Relaxed structures: P4/nmm ZrSiSe(001) on I4/mcm TlInTe2(110)

10 cells of ZrSiSe(001) on 3 of TlInTe2(110), with [010] along [001]; the film is strained by +0.3% and +0.1% in the plane and −0.2% along its normal. The learned potential PET-MAD placed the film on the substrate, for up to three pairs of terminations. DFT then relaxed up to 6 Å on each side of the interface, with the rest of the substrate held and the rest of the film rigid, and the same atoms of each slab alone.

The interface (24 In, 40 Se, 40 Si, 48 Te, 24 Tl and 40 Zr atoms), relaxed in r2SCAN+rVV10:
216
Lattice="3.7156 6.2025 0 -17.3886 6.2025 0 0 0 56" pbc="T T F"
Tl -11.284 4.548 7.288
Tl -4.249 4.548 7.288
Tl -14.603 10.751 7.288
Te -2.554 1.542 7.67
Te -12.908 7.744 7.67
Te -5.873 7.744 7.67
In -1.634 3.055 9.847
In -13.912 6.257 9.834
In -6.878 6.257 9.834
In 0.157 6.257 9.834
In -11.988 9.258 9.847
In -4.953 9.258 9.847
Te -5.907 3.585 9.919
Te 1.128 3.585 9.919
Te -9.633 5.723 9.88
Te -2.598 5.723 9.88
Te -9.226 9.787 9.919
Te -12.952 11.925 9.88
Te -2.593 1.544 12.029
Te -12.947 7.747 12.029
Te -5.912 7.747 12.029
Tl 0.929 1.551 12.916
Tl -11.283 4.652 12.916
Tl -4.248 4.652 12.916
Tl 2.787 4.652 12.916
Tl -9.425 7.753 12.916
Tl -2.39 7.753 12.916
Te -7.765 4.652 13.757
Te -0.731 4.652 13.757
Te -11.085 10.854 13.757
Te -0.721 0.432 15.933
Te -4.456 2.669 15.933
In -8.694 3.101 15.933
In -1.66 3.101 15.933
In -13.871 6.202 15.933
In -6.837 6.202 15.933
In 0.198 6.202 15.933
Te -11.075 6.635 15.933
Te -4.04 6.634 15.933
Te -14.81 8.872 15.933
Te -7.775 8.872 15.933
In -12.014 9.304 15.933
Te -7.765 4.652 18.11
Te -0.731 4.652 18.11
Te -11.085 10.854 18.11
Tl 0.929 1.551 18.951
Tl -11.283 4.652 18.951
Tl -4.248 4.652 18.951
Tl 2.787 4.652 18.951
Tl -9.425 7.753 18.951
Tl -2.39 7.753 18.951
Te -2.588 1.551 19.791
Te -12.942 7.753 19.791
Te -5.908 7.753 19.791
In -8.694 3.101 21.968
In -1.66 3.101 21.968
Te -5.898 3.533 21.968
Te 1.137 3.533 21.968
Te -9.633 5.771 21.968
Te -2.598 5.77 21.968
In -13.871 6.202 21.968
In -6.837 6.202 21.968
In 0.198 6.202 21.968
In -12.014 9.304 21.968
Te -9.217 9.736 21.968
Te -12.952 11.973 21.968
Te -2.588 1.551 24.145
Te -12.942 7.753 24.145
Te -5.908 7.753 24.145
Tl 0.929 1.551 24.986
Tl -11.283 4.652 24.986
Tl -4.248 4.652 24.986
Tl 2.787 4.652 24.986
Tl -9.425 7.753 24.986
Tl -2.39 7.753 24.986
Te -7.778 4.651 25.826
Te -0.726 4.654 25.756
Te -11.071 10.855 25.843
Te -4.448 2.641 27.948
In -1.679 3.142 27.95
In 0.225 6.171 27.947
Te -0.721 0.47 27.959
In -8.732 3.138 28.022
In -6.798 6.149 28.019
In -13.826 6.162 28.041
Te -4.032 6.68 27.995
Te -14.818 8.819 28.015
Te -7.787 8.81 28.045
In -12.052 9.357 28.037
Te -11.056 6.699 28.06
Te -0.727 4.658 30.111
Te -7.745 4.636 30.188
Te -11.1 10.866 30.207
Tl 0.855 1.567 30.679
Tl -2.325 7.743 30.656
Tl -9.404 7.75 30.77
Se -2.477 1.516 33.633
Se -11.801 7.098 33.638
Se -6.828 8.339 33.635
Se -14.897 8.958 33.647
Se -5.583 3.381 33.659
Se -0.617 4.616 33.701
Se -8.7 5.243 33.685
Se -3.729 6.477 33.652
Se -9.927 10.196 33.68
Se -13.045 12.054 33.663
Zr 0.003 2.135 34.782
Zr -3.101 3.994 34.779
Zr -11.171 4.617 34.78
Zr 1.863 5.239 34.779
Zr -6.213 5.861 34.777
Zr -14.277 6.476 34.778
Zr -1.24 7.098 34.783
Zr -9.313 7.719 34.778
Zr -4.351 8.961 34.779
Zr -12.414 9.576 34.777
Si -0.924 0.585 36.927
Si -4.029 2.446 36.927
Si -1.549 3.064 36.923
Si -9.619 3.686 36.922
Si 0.936 3.685 36.929
Si -7.136 4.308 36.928
Si -4.656 4.929 36.92
Si -12.724 5.549 36.922
Si -2.174 5.548 36.929
Si -10.243 6.169 36.927
Si 0.312 6.169 36.923
Si -7.76 6.79 36.922
Si -15.829 7.408 36.922
Si -5.279 7.409 36.925
Si -13.347 8.028 36.924
Si -2.797 8.029 36.922
Si -10.867 8.647 36.922
Si -8.383 9.268 36.927
Si -13.971 10.508 36.921
Si -11.49 11.129 36.927
Zr -2.477 1.516 39.086
Zr -5.583 3.376 39.086
Zr -0.619 4.617 39.086
Zr -8.689 5.237 39.086
Zr -3.725 6.478 39.086
Zr -11.795 7.098 39.086
Zr -6.831 8.338 39.086
Zr -14.901 8.959 39.086
Zr -9.937 10.199 39.086
Zr -13.044 12.06 39.086
Se 0.005 2.136 40.115
Se -3.101 3.997 40.115
Se -11.171 4.617 40.115
Se 1.863 5.237 40.115
Se -6.207 5.857 40.115
Se -14.277 6.478 40.115
Se -1.243 7.098 40.115
Se -9.313 7.718 40.115
Se -4.349 8.959 40.115
Se -12.419 9.579 40.115
Se -2.477 1.516 42.27
Se -5.583 3.376 42.27
Se -0.62 4.617 42.27
Se -8.69 5.237 42.27
Se -3.726 6.478 42.27
Se -11.796 7.098 42.27
Se -6.832 8.338 42.27
Se -14.902 8.959 42.27
Se -9.938 10.199 42.27
Se -13.044 12.06 42.27
Zr 0.005 2.135 43.299
Zr -3.101 3.996 43.299
Zr -11.171 4.616 43.299
Zr 1.863 5.237 43.299
Zr -6.207 5.857 43.299
Zr -14.277 6.477 43.299
Zr -1.243 7.097 43.299
Zr -9.313 7.717 43.299
Zr -4.349 8.958 43.299
Zr -12.42 9.578 43.299
Si -1.548 3.067 45.449
Si -9.618 3.687 45.449
Si -4.654 4.928 45.449
Si -12.724 5.548 45.449
Si 0.31 6.168 45.449
Si -7.76 6.789 45.449
Si -15.83 7.409 45.449
Si -2.796 8.029 45.449
Si -10.866 8.649 45.449
Si -13.973 10.51 45.449
Si -0.925 0.586 45.45
Si -4.031 2.446 45.45
Si 0.933 3.687 45.45
Si -7.138 4.307 45.45
Si -2.174 5.548 45.45
Si -10.244 6.168 45.45
Si -5.28 7.409 45.45
Si -13.35 8.029 45.45
Si -8.386 9.269 45.45
Si -11.492 11.13 45.45
Zr -2.478 1.518 47.593
Zr -5.584 3.379 47.593
Zr -0.62 4.619 47.593
Zr -8.69 5.239 47.593
Zr -3.726 6.48 47.593
Zr -11.796 7.1 47.593
Zr -6.832 8.341 47.593
Zr -14.902 8.961 47.593
Zr -9.938 10.201 47.593
Zr -13.045 12.062 47.593
Se 0.004 2.139 48.718
Se -3.102 4 48.718
Se -11.172 4.62 48.718
Se 1.862 5.241 48.718
Se -6.208 5.861 48.718
Se -14.279 6.481 48.718
Se -1.245 7.101 48.718
Se -9.315 7.722 48.718
Se -4.351 8.962 48.718
Se -12.421 9.582 48.718

The strained slab of P4/nmm ZrSiSe(001) alone (40 Se, 40 Si and 40 Zr atoms), relaxed in r2SCAN+rVV10:
120
Lattice="3.7156 6.2025 0 -17.3886 6.2025 0 0 0 28.8" pbc="T T F"
Se -2.476 1.516 6.872
Se -5.582 3.377 6.872
Se -0.618 4.617 6.872
Se -8.688 5.238 6.872
Se -3.724 6.478 6.872
Se -11.795 7.098 6.872
Se -6.83 8.339 6.872
Se -14.901 8.959 6.872
Se -9.937 10.2 6.872
Se -13.043 12.06 6.872
Zr 0.006 2.136 7.989
Zr -3.1 3.997 7.988
Zr -11.17 4.617 7.988
Zr 1.864 5.238 7.988
Zr -6.206 5.858 7.989
Zr -14.277 6.478 7.988
Zr -1.242 7.098 7.988
Zr -9.313 7.719 7.988
Zr -4.349 8.959 7.989
Zr -12.419 9.579 7.988
Si -0.922 0.585 10.139
Si -4.029 2.446 10.139
Si -1.547 3.066 10.133
Si -9.617 3.687 10.133
Si 0.935 3.686 10.139
Si -7.135 4.307 10.139
Si -4.653 4.927 10.133
Si -12.723 5.547 10.133
Si -2.171 5.547 10.139
Si -10.241 6.168 10.139
Si 0.311 6.168 10.133
Si -7.759 6.788 10.133
Si -15.829 7.408 10.133
Si -5.277 7.408 10.139
Si -13.347 8.028 10.139
Si -2.795 8.028 10.133
Si -10.866 8.649 10.133
Si -8.383 9.269 10.139
Si -13.972 10.509 10.133
Si -11.489 11.13 10.139
Zr -2.475 1.515 12.297
Zr -5.581 3.376 12.297
Zr -0.617 4.616 12.297
Zr -8.687 5.237 12.297
Zr -3.723 6.477 12.297
Zr -11.794 7.097 12.297
Zr -6.83 8.338 12.297
Zr -14.9 8.958 12.297
Zr -9.936 10.198 12.297
Zr -13.042 12.059 12.297
Se 0.007 2.135 13.326
Se -3.099 3.996 13.326
Se -11.169 4.616 13.326
Se 1.865 5.237 13.326
Se -6.206 5.857 13.326
Se -14.276 6.477 13.326
Se -1.242 7.097 13.326
Se -9.312 7.718 13.326
Se -4.348 8.958 13.326
Se -12.418 9.578 13.326
Se -2.476 1.515 15.48
Se -5.582 3.376 15.48
Se -0.618 4.616 15.48
Se -8.688 5.237 15.48
Se -3.724 6.477 15.48
Se -11.794 7.097 15.48
Se -6.83 8.338 15.48
Se -14.9 8.958 15.48
Se -9.936 10.199 15.48
Se -13.043 12.059 15.48
Zr 0.007 2.135 16.509
Zr -3.099 3.995 16.509
Zr -11.17 4.616 16.509
Zr 1.865 5.236 16.509
Zr -6.206 5.856 16.509
Zr -14.276 6.476 16.509
Zr -1.242 7.097 16.509
Zr -9.312 7.717 16.509
Zr -4.348 8.957 16.509
Zr -12.418 9.578 16.509
Si -0.923 0.585 18.661
Si -4.03 2.446 18.661
Si -1.546 3.066 18.66
Si -9.616 3.687 18.66
Si 0.934 3.686 18.661
Si -7.136 4.307 18.661
Si -4.652 4.927 18.66
Si -12.723 5.547 18.66
Si -2.172 5.547 18.661
Si -10.242 6.167 18.661
Si 0.311 6.168 18.66
Si -7.759 6.788 18.66
Si -15.829 7.408 18.66
Si -5.278 7.408 18.661
Si -13.348 8.028 18.661
Si -2.795 8.028 18.66
Si -10.865 8.649 18.66
Si -8.384 9.269 18.661
Si -13.971 10.509 18.66
Si -11.49 11.129 18.661
Zr -2.476 1.517 20.804
Zr -5.582 3.378 20.804
Zr -0.618 4.619 20.804
Zr -8.688 5.239 20.804
Zr -3.725 6.479 20.804
Zr -11.795 7.099 20.804
Zr -6.831 8.34 20.804
Zr -14.901 8.96 20.804
Zr -9.937 10.201 20.804
Zr -13.043 12.062 20.804
Se 0.005 2.139 21.929
Se -3.101 4 21.929
Se -11.171 4.62 21.929
Se 1.863 5.24 21.929
Se -6.207 5.86 21.929
Se -14.277 6.481 21.929
Se -1.243 7.101 21.929
Se -9.313 7.721 21.929
Se -4.349 8.962 21.929
Se -12.419 9.582 21.929
